Relaxed surfaces of PdCd15Te15 (Pmn21)

Miller indices refer to the conventional cell with roughly a = 13.9 Å, b = 23.2 Å, c = 6.6 Å. A slab's termination, or an adsorbate's site, needn't be the most stable one. Unless it was free, the lattice is the bulk crystal's, which may come from another functional.

A (010) slab with O added as an adsorbate (30 Cd, 1 O, 2 Pd and 30 Te atoms), relaxed in r2SCAN with the first 49 atoms held:
63
Lattice="6.5741 0 0 0 13.9122 0 0 0 35.3604" pbc="T T F"
Te 3.271 0 5.675
Te 3.202 4.671 5.763
Te 3.202 9.241 5.763
Cd 4.554 2.428 6.549
Cd 4.554 11.484 6.549
Cd 4.534 6.956 6.618
Pd 5.485 0 7.228
Cd 1.781 0 8.048
Cd 1.756 4.64 8.179
Cd 1.756 9.272 8.179
Te 0.087 6.956 8.394
Te 0.108 2.311 8.456
Te 0.108 11.601 8.456
Te 3.288 0 10.543
Te 3.33 4.635 10.587
Te 3.33 9.277 10.587
Cd 4.952 2.29 10.73
Cd 4.975 6.956 10.714
Cd 4.952 11.622 10.73
Cd 1.698 0 12.89
Cd 1.693 4.633 12.91
Cd 1.693 9.279 12.91
Te 0.05 2.317 13.005
Te 0.057 6.956 12.997
Te 0.05 11.596 13.005
Te 3.328 0 15.236
Te 3.334 4.637 15.239
Te 3.334 9.275 15.239
Cd 4.971 2.315 15.317
Cd 4.972 6.956 15.313
Cd 4.971 11.597 15.317
Cd 1.685 0 17.548
Cd 1.684 4.641 17.544
Cd 1.684 9.271 17.544
Te 0.047 2.319 17.621
Te 0.04 6.956 17.624
Te 0.047 11.593 17.621
Te 3.345 0 19.864
Te 3.337 4.639 19.856
Te 3.337 9.273 19.856
Cd 4.98 2.323 19.951
Cd 4.985 6.956 19.97
Cd 4.98 11.589 19.951
Cd 1.688 0 22.146
Cd 1.665 4.666 22.131
Cd 1.665 9.246 22.131
Te 0.043 2.321 22.273
Te 0.001 6.956 22.317
Te 0.043 11.591 22.273
Te 3.35 4.613 24.409
Te 3.352 9.29 24.408
Te 3.357 13.908 24.474
Cd 5.033 2.308 24.663
Cd 4.986 6.949 24.686
Cd 5.033 11.593 24.664
Pd 2.105 6.944 25.699
Cd 1.213 13.906 26.236
Cd 1.313 4.498 26.425
Cd 1.319 9.402 26.42
O 5.268 6.948 26.783
Te 6.447 2.272 27.096
Te 6.45 11.626 27.094
Te 0.399 6.954 27.69

A (010) slab with O added as an adsorbate (30 Cd, 1 O, 2 Pd and 30 Te atoms), relaxed in r2SCAN with the first 49 atoms held:
63
Lattice="6.5741 0 0 0 13.9122 0 0 0 35.3604" pbc="T T F"
Te 3.271 0 5.675
Te 3.202 4.671 5.763
Te 3.202 9.241 5.763
Cd 4.554 2.428 6.549
Cd 4.554 11.484 6.549
Cd 4.534 6.956 6.618
Pd 5.485 0 7.228
Cd 1.781 0 8.048
Cd 1.756 4.64 8.179
Cd 1.756 9.272 8.179
Te 0.087 6.956 8.394
Te 0.108 2.311 8.456
Te 0.108 11.601 8.456
Te 3.288 0 10.543
Te 3.33 4.635 10.587
Te 3.33 9.277 10.587
Cd 4.952 2.29 10.73
Cd 4.975 6.956 10.714
Cd 4.952 11.622 10.73
Cd 1.698 0 12.89
Cd 1.693 4.633 12.91
Cd 1.693 9.279 12.91
Te 0.05 2.317 13.005
Te 0.057 6.956 12.997
Te 0.05 11.596 13.005
Te 3.328 0 15.236
Te 3.334 4.637 15.239
Te 3.334 9.275 15.239
Cd 4.971 2.315 15.317
Cd 4.972 6.956 15.313
Cd 4.971 11.597 15.317
Cd 1.685 0 17.548
Cd 1.684 4.641 17.544
Cd 1.684 9.271 17.544
Te 0.047 2.319 17.621
Te 0.04 6.956 17.624
Te 0.047 11.593 17.621
Te 3.345 0 19.864
Te 3.337 4.639 19.856
Te 3.337 9.273 19.856
Cd 4.98 2.323 19.951
Cd 4.985 6.956 19.97
Cd 4.98 11.589 19.951
Cd 1.688 0 22.146
Cd 1.665 4.666 22.131
Cd 1.665 9.246 22.131
Te 0.043 2.321 22.273
Te 0.001 6.956 22.317
Te 0.043 11.591 22.273
Te 3.422 4.666 24.386
Te 3.344 9.422 24.404
Te 3.336 0.034 24.48
Cd 5.016 2.346 24.637
Cd 5.069 11.677 24.708
Cd 5.113 7.062 24.759
Pd 2.631 7.501 25.864
Cd 1.215 0.05 26.257
Cd 1.539 4.213 26.348
Cd 1.096 9.506 26.498
Te 6.382 2.289 27.114
O 1.514 6.185 27.194
Te 6.363 11.788 27.191
Te 6.299 7.071 27.305

A (010) slab with O added as an adsorbate (30 Cd, 1 O, 2 Pd and 30 Te atoms), relaxed in r2SCAN with the first 49 atoms held:
63
Lattice="6.5741 0 0 0 13.9122 0 0 0 35.3604" pbc="T T F"
Te 3.271 0 5.675
Te 3.202 4.671 5.763
Te 3.202 9.241 5.763
Cd 4.554 2.428 6.549
Cd 4.554 11.484 6.549
Cd 4.534 6.956 6.618
Pd 5.485 0 7.228
Cd 1.781 0 8.048
Cd 1.756 4.64 8.179
Cd 1.756 9.272 8.179
Te 0.087 6.956 8.394
Te 0.108 2.311 8.456
Te 0.108 11.601 8.456
Te 3.288 0 10.543
Te 3.33 4.635 10.587
Te 3.33 9.277 10.587
Cd 4.952 2.29 10.73
Cd 4.975 6.956 10.714
Cd 4.952 11.622 10.73
Cd 1.698 0 12.89
Cd 1.693 4.633 12.91
Cd 1.693 9.279 12.91
Te 0.05 2.317 13.005
Te 0.057 6.956 12.997
Te 0.05 11.596 13.005
Te 3.328 0 15.236
Te 3.334 4.637 15.239
Te 3.334 9.275 15.239
Cd 4.971 2.315 15.317
Cd 4.972 6.956 15.313
Cd 4.971 11.597 15.317
Cd 1.685 0 17.548
Cd 1.684 4.641 17.544
Cd 1.684 9.271 17.544
Te 0.047 2.319 17.621
Te 0.04 6.956 17.624
Te 0.047 11.593 17.621
Te 3.345 0 19.864
Te 3.337 4.639 19.856
Te 3.337 9.273 19.856
Cd 4.98 2.323 19.951
Cd 4.985 6.956 19.97
Cd 4.98 11.589 19.951
Cd 1.688 0 22.146
Cd 1.665 4.666 22.131
Cd 1.665 9.246 22.131
Te 0.043 2.321 22.273
Te 0.001 6.956 22.317
Te 0.043 11.591 22.273
Te 3.345 4.641 24.416
Te 3.365 0.114 24.457
Te 3.299 9.286 24.504
Cd 5.09 2.452 24.68
Cd 5.064 6.883 24.734
Cd 4.951 11.672 24.655
Cd 1.237 0.227 26.222
Cd 1.09 9.758 26.381
Pd 2.571 7.518 26.451
Cd 1.669 4.53 26.789
Te 6.484 2.469 27.128
Te 0.031 7.197 27.07
Te 6.319 11.962 27.104
O 2.713 6.096 27.715

A (010) slab (30 Cd, 2 Pd and 30 Te atoms), relaxed in r2SCAN with the first 49 atoms held:
62
Lattice="6.5741 0 0 0 13.9122 0 0 0 35.3604" pbc="T T F"
Te 3.271 0 5.675
Te 3.202 4.671 5.763
Te 3.202 9.241 5.763
Cd 4.554 2.428 6.549
Cd 4.554 11.484 6.549
Cd 4.534 6.956 6.618
Pd 5.485 0 7.228
Cd 1.781 0 8.048
Cd 1.756 4.64 8.179
Cd 1.756 9.272 8.179
Te 0.087 6.956 8.394
Te 0.108 2.311 8.456
Te 0.108 11.601 8.456
Te 3.288 0 10.543
Te 3.33 4.635 10.587
Te 3.33 9.277 10.587
Cd 4.952 2.29 10.73
Cd 4.975 6.956 10.714
Cd 4.952 11.622 10.73
Cd 1.698 0 12.89
Cd 1.693 4.633 12.91
Cd 1.693 9.279 12.91
Te 0.05 2.317 13.005
Te 0.057 6.956 12.997
Te 0.05 11.596 13.005
Te 3.328 0 15.236
Te 3.334 4.637 15.239
Te 3.334 9.275 15.239
Cd 4.971 2.315 15.317
Cd 4.972 6.956 15.313
Cd 4.971 11.597 15.317
Cd 1.685 0 17.548
Cd 1.684 4.641 17.544
Cd 1.684 9.271 17.544
Te 0.047 2.319 17.621
Te 0.04 6.956 17.624
Te 0.047 11.593 17.621
Te 3.345 0 19.864
Te 3.337 4.639 19.856
Te 3.337 9.273 19.856
Cd 4.98 2.323 19.951
Cd 4.985 6.956 19.97
Cd 4.98 11.589 19.951
Cd 1.688 0 22.146
Cd 1.665 4.666 22.131
Cd 1.665 9.246 22.131
Te 0.043 2.321 22.273
Te 0.001 6.956 22.317
Te 0.043 11.591 22.273
Te 3.399 4.653 24.405
Te 3.397 9.273 24.402
Te 3.379 0.005 24.465
Cd 5.046 2.324 24.683
Cd 5.047 11.601 24.686
Cd 5.069 6.964 24.816
Pd 2.2 7.018 25.633
Cd 1.251 0.025 26.239
Cd 1.28 4.563 26.305
Cd 1.264 9.416 26.327
Te 6.503 2.313 27.092
Te 6.488 11.657 27.104
Te 6.561 6.964 27.186

A (010) slab with S added as an adsorbate (30 Cd, 2 Pd, 1 S and 30 Te atoms), relaxed in r2SCAN with the first 49 atoms held:
63
Lattice="6.5741 0 0 0 13.9122 0 0 0 35.3604" pbc="T T F"
Te 3.271 0 5.675
Te 3.202 4.671 5.763
Te 3.202 9.241 5.763
Cd 4.554 2.428 6.549
Cd 4.554 11.484 6.549
Cd 4.534 6.956 6.618
Pd 5.485 0 7.228
Cd 1.781 0 8.048
Cd 1.756 4.64 8.179
Cd 1.756 9.272 8.179
Te 0.087 6.956 8.394
Te 0.108 2.311 8.456
Te 0.108 11.601 8.456
Te 3.288 0 10.543
Te 3.33 4.635 10.587
Te 3.33 9.277 10.587
Cd 4.952 2.29 10.73
Cd 4.975 6.956 10.714
Cd 4.952 11.622 10.73
Cd 1.698 0 12.89
Cd 1.693 4.633 12.91
Cd 1.693 9.279 12.91
Te 0.05 2.317 13.005
Te 0.057 6.956 12.997
Te 0.05 11.596 13.005
Te 3.328 0 15.236
Te 3.334 4.637 15.239
Te 3.334 9.275 15.239
Cd 4.971 2.315 15.317
Cd 4.972 6.956 15.313
Cd 4.971 11.597 15.317
Cd 1.685 0 17.548
Cd 1.684 4.641 17.544
Cd 1.684 9.271 17.544
Te 0.047 2.319 17.621
Te 0.04 6.956 17.624
Te 0.047 11.593 17.621
Te 3.345 0 19.864
Te 3.337 4.639 19.856
Te 3.337 9.273 19.856
Cd 4.98 2.323 19.951
Cd 4.985 6.956 19.97
Cd 4.98 11.589 19.951
Cd 1.688 0 22.146
Cd 1.665 4.666 22.131
Cd 1.665 9.246 22.131
Te 0.043 2.321 22.273
Te 0.001 6.956 22.317
Te 0.043 11.591 22.273
Te 3.338 4.597 24.409
Te 3.351 0.062 24.463
Te 3.307 9.398 24.491
Cd 4.945 6.935 24.622
Cd 5.051 2.354 24.657
Cd 5.035 11.67 24.703
Cd 1.234 0.203 26.247
Pd 2.869 7.735 26.444
Cd 0.997 9.572 26.524
Cd 1.544 4.601 26.563
Te 6.451 2.472 27.085
Te 6.363 11.936 27.156
Te 5.748 7.437 27.277
S 1.597 6.6 28.023

A (010) slab with S added as an adsorbate (30 Cd, 2 Pd, 1 S and 30 Te atoms), relaxed in r2SCAN with the first 49 atoms held:
63
Lattice="6.5741 0 0 0 13.9122 0 0 0 35.3604" pbc="T T F"
Te 3.271 0 5.675
Te 3.202 4.671 5.763
Te 3.202 9.241 5.763
Cd 4.554 2.428 6.549
Cd 4.554 11.484 6.549
Cd 4.534 6.956 6.618
Pd 5.485 0 7.228
Cd 1.781 0 8.048
Cd 1.756 4.64 8.179
Cd 1.756 9.272 8.179
Te 0.087 6.956 8.394
Te 0.108 2.311 8.456
Te 0.108 11.601 8.456
Te 3.288 0 10.543
Te 3.33 4.635 10.587
Te 3.33 9.277 10.587
Cd 4.952 2.29 10.73
Cd 4.975 6.956 10.714
Cd 4.952 11.622 10.73
Cd 1.698 0 12.89
Cd 1.693 4.633 12.91
Cd 1.693 9.279 12.91
Te 0.05 2.317 13.005
Te 0.057 6.956 12.997
Te 0.05 11.596 13.005
Te 3.328 0 15.236
Te 3.334 4.637 15.239
Te 3.334 9.275 15.239
Cd 4.971 2.315 15.317
Cd 4.972 6.956 15.313
Cd 4.971 11.597 15.317
Cd 1.685 0 17.548
Cd 1.684 4.641 17.544
Cd 1.684 9.271 17.544
Te 0.047 2.319 17.621
Te 0.04 6.956 17.624
Te 0.047 11.593 17.621
Te 3.345 0 19.864
Te 3.337 4.639 19.856
Te 3.337 9.273 19.856
Cd 4.98 2.323 19.951
Cd 4.985 6.956 19.97
Cd 4.98 11.589 19.951
Cd 1.688 0 22.146
Cd 1.665 4.666 22.131
Cd 1.665 9.246 22.131
Te 0.043 2.321 22.273
Te 0.001 6.956 22.317
Te 0.043 11.591 22.273
Te 3.338 9.31 24.427
Te 3.275 4.506 24.512
Te 3.351 13.848 24.465
Cd 4.855 6.95 24.569
Cd 5.025 2.254 24.696
Cd 5.057 11.569 24.666
Cd 1.229 13.746 26.256
Cd 1.058 4.369 26.457
Cd 1.515 9.23 26.54
Pd 3.176 5.983 26.8
S 5.623 6.106 26.834
Te 6.373 2.029 27.141
Te 6.489 11.435 27.072
Te 1.195 6.992 28.155

A (010) slab with S added as an adsorbate (30 Cd, 2 Pd, 1 S and 30 Te atoms), relaxed in r2SCAN with the first 49 atoms held:
63
Lattice="6.5741 0 0 0 13.9122 0 0 0 35.3604" pbc="T T F"
Te 3.271 0 5.675
Te 3.202 4.671 5.763
Te 3.202 9.241 5.763
Cd 4.554 2.428 6.549
Cd 4.554 11.484 6.549
Cd 4.534 6.956 6.618
Pd 5.485 0 7.228
Cd 1.781 0 8.048
Cd 1.756 4.64 8.179
Cd 1.756 9.272 8.179
Te 0.087 6.956 8.394
Te 0.108 2.311 8.456
Te 0.108 11.601 8.456
Te 3.288 0 10.543
Te 3.33 4.635 10.587
Te 3.33 9.277 10.587
Cd 4.952 2.29 10.73
Cd 4.975 6.956 10.714
Cd 4.952 11.622 10.73
Cd 1.698 0 12.89
Cd 1.693 4.633 12.91
Cd 1.693 9.279 12.91
Te 0.05 2.317 13.005
Te 0.057 6.956 12.997
Te 0.05 11.596 13.005
Te 3.328 0 15.236
Te 3.334 4.637 15.239
Te 3.334 9.275 15.239
Cd 4.971 2.315 15.317
Cd 4.972 6.956 15.313
Cd 4.971 11.597 15.317
Cd 1.685 0 17.548
Cd 1.684 4.641 17.544
Cd 1.684 9.271 17.544
Te 0.047 2.319 17.621
Te 0.04 6.956 17.624
Te 0.047 11.593 17.621
Te 3.345 0 19.864
Te 3.337 4.639 19.856
Te 3.337 9.273 19.856
Cd 4.98 2.323 19.951
Cd 4.985 6.956 19.97
Cd 4.98 11.589 19.951
Cd 1.688 0 22.146
Cd 1.665 4.666 22.131
Cd 1.665 9.246 22.131
Te 0.043 2.321 22.273
Te 0.001 6.956 22.317
Te 0.043 11.591 22.273
Te 3.425 4.635 24.358
Te 3.358 9.313 24.446
Te 3.341 0.087 24.47
Cd 5.083 2.382 24.661
Cd 4.974 11.676 24.651
Cd 5.109 6.924 24.85
Cd 1.205 0.183 26.23
Pd 2.582 7.598 26.344
Cd 1.094 9.752 26.354
Cd 1.793 4.362 26.616
Te 6.469 2.449 27.105
Te 6.3 11.928 27.123
Te 0.074 7.189 27.274
S 2.477 6.191 28.138

A (010) slab (30 Cd, 2 Pd and 30 Te atoms), relaxed in HSE06+D4 with the first 49 atoms held:
62
Lattice="6.5741 0 0 0 13.9122 0 0 0 35.3604" pbc="T T F"
Te 3.271 0 5.675
Te 3.202 4.671 5.763
Te 3.202 9.241 5.763
Cd 4.554 2.428 6.549
Cd 4.554 11.484 6.549
Cd 4.534 6.956 6.618
Pd 5.485 0 7.228
Cd 1.781 0 8.048
Cd 1.756 4.64 8.179
Cd 1.756 9.272 8.179
Te 0.087 6.956 8.394
Te 0.108 2.311 8.456
Te 0.108 11.601 8.456
Te 3.288 0 10.543
Te 3.33 4.635 10.587
Te 3.33 9.277 10.587
Cd 4.952 2.29 10.73
Cd 4.975 6.956 10.714
Cd 4.952 11.622 10.73
Cd 1.698 0 12.89
Cd 1.693 4.633 12.91
Cd 1.693 9.279 12.91
Te 0.05 2.317 13.005
Te 0.057 6.956 12.997
Te 0.05 11.596 13.005
Te 3.328 0 15.236
Te 3.334 4.637 15.239
Te 3.334 9.275 15.239
Cd 4.971 2.315 15.317
Cd 4.972 6.956 15.313
Cd 4.971 11.597 15.317
Cd 1.685 0 17.548
Cd 1.684 4.641 17.544
Cd 1.684 9.271 17.544
Te 0.047 2.319 17.621
Te 0.04 6.956 17.624
Te 0.047 11.593 17.621
Te 3.345 0 19.864
Te 3.337 4.639 19.856
Te 3.337 9.273 19.856
Cd 4.98 2.323 19.951
Cd 4.985 6.956 19.97
Cd 4.98 11.589 19.951
Cd 1.688 0 22.146
Cd 1.665 4.666 22.131
Cd 1.665 9.246 22.131
Te 0.043 2.321 22.273
Te 0.001 6.956 22.317
Te 0.043 11.591 22.273
Te 3.412 4.643 24.343
Te 3.412 9.27 24.343
Te 3.38 0 24.42
Cd 5.025 2.314 24.621
Cd 5.025 11.598 24.621
Cd 5.057 6.956 24.733
Pd 2.236 6.956 25.543
Cd 1.238 0 26.144
Cd 1.252 4.523 26.179
Cd 1.252 9.39 26.179
Te 6.5 2.287 26.995
Te 6.5 11.625 26.995
Te 0 6.956 27.054

A (010) slab with S added as an adsorbate (30 Cd, 2 Pd, 1 S and 30 Te atoms), relaxed in HSE06+D4 with the first 49 atoms held:
63
Lattice="6.5741 0 0 0 13.9122 0 0 0 35.3604" pbc="T T F"
Te 3.271 0 5.675
Te 3.202 4.671 5.763
Te 3.202 9.241 5.763
Cd 4.554 2.428 6.549
Cd 4.554 11.484 6.549
Cd 4.534 6.956 6.618
Pd 5.485 0 7.228
Cd 1.781 0 8.048
Cd 1.756 4.64 8.179
Cd 1.756 9.272 8.179
Te 0.087 6.956 8.394
Te 0.108 2.311 8.456
Te 0.108 11.601 8.456
Te 3.288 0 10.543
Te 3.33 4.635 10.587
Te 3.33 9.277 10.587
Cd 4.952 2.29 10.73
Cd 4.975 6.956 10.714
Cd 4.952 11.622 10.73
Cd 1.698 0 12.89
Cd 1.693 4.633 12.91
Cd 1.693 9.279 12.91
Te 0.05 2.317 13.005
Te 0.057 6.956 12.997
Te 0.05 11.596 13.005
Te 3.328 0 15.236
Te 3.334 4.637 15.239
Te 3.334 9.275 15.239
Cd 4.971 2.315 15.317
Cd 4.972 6.956 15.313
Cd 4.971 11.597 15.317
Cd 1.685 0 17.548
Cd 1.684 4.641 17.544
Cd 1.684 9.271 17.544
Te 0.047 2.319 17.621
Te 0.04 6.956 17.624
Te 0.047 11.593 17.621
Te 3.345 0 19.864
Te 3.337 4.639 19.856
Te 3.337 9.273 19.856
Cd 4.98 2.323 19.951
Cd 4.985 6.956 19.97
Cd 4.98 11.589 19.951
Cd 1.688 0 22.146
Cd 1.665 4.666 22.131
Cd 1.665 9.246 22.131
Te 0.043 2.321 22.273
Te 0.001 6.956 22.317
Te 0.043 11.591 22.273
Te 3.342 9.338 24.396
Te 3.34 13.891 24.423
Te 3.25 4.582 24.462
Cd 4.836 6.986 24.485
Cd 4.957 2.323 24.59
Cd 5.022 11.615 24.601
Cd 1.192 13.834 26.159
Cd 1.091 4.378 26.35
Cd 1.453 9.316 26.426
S 5.642 6.101 26.709
Pd 3.101 6.087 26.92
Te 6.317 2.104 27.012
Te 6.473 11.524 26.981
Te 0.999 7.068 28.012

A (010) slab with S added as an adsorbate (30 Cd, 2 Pd, 1 S and 30 Te atoms), relaxed in HSE06+D4 with the first 49 atoms held:
63
Lattice="6.5741 0 0 0 13.9122 0 0 0 35.3604" pbc="T T F"
Te 3.271 0 5.675
Te 3.202 4.671 5.763
Te 3.202 9.241 5.763
Cd 4.554 2.428 6.549
Cd 4.554 11.484 6.549
Cd 4.534 6.956 6.618
Pd 5.485 0 7.228
Cd 1.781 0 8.048
Cd 1.756 4.64 8.179
Cd 1.756 9.272 8.179
Te 0.087 6.956 8.394
Te 0.108 2.311 8.456
Te 0.108 11.601 8.456
Te 3.288 0 10.543
Te 3.33 4.635 10.587
Te 3.33 9.277 10.587
Cd 4.952 2.29 10.73
Cd 4.975 6.956 10.714
Cd 4.952 11.622 10.73
Cd 1.698 0 12.89
Cd 1.693 4.633 12.91
Cd 1.693 9.279 12.91
Te 0.05 2.317 13.005
Te 0.057 6.956 12.997
Te 0.05 11.596 13.005
Te 3.328 0 15.236
Te 3.334 4.637 15.239
Te 3.334 9.275 15.239
Cd 4.971 2.315 15.317
Cd 4.972 6.956 15.313
Cd 4.971 11.597 15.317
Cd 1.685 0 17.548
Cd 1.684 4.641 17.544
Cd 1.684 9.271 17.544
Te 0.047 2.319 17.621
Te 0.04 6.956 17.624
Te 0.047 11.593 17.621
Te 3.345 0 19.864
Te 3.337 4.639 19.856
Te 3.337 9.273 19.856
Cd 4.98 2.323 19.951
Cd 4.985 6.956 19.97
Cd 4.98 11.589 19.951
Cd 1.688 0 22.146
Cd 1.665 4.666 22.131
Cd 1.665 9.246 22.131
Te 0.043 2.321 22.273
Te 0.001 6.956 22.317
Te 0.043 11.591 22.273
Te 3.399 4.637 24.344
Te 3.336 0.072 24.416
Te 3.319 9.401 24.398
Cd 5.016 2.359 24.584
Cd 5.022 6.988 24.628
Cd 4.982 11.682 24.604
Cd 1.199 0.152 26.142
Pd 2.722 7.729 26.218
Cd 1.552 4.443 26.4
Cd 0.965 9.641 26.39
Te 6.427 2.403 26.996
Te 6.28 11.938 27.053
Te 5.899 7.398 27.26
S 1.581 6.481 27.821
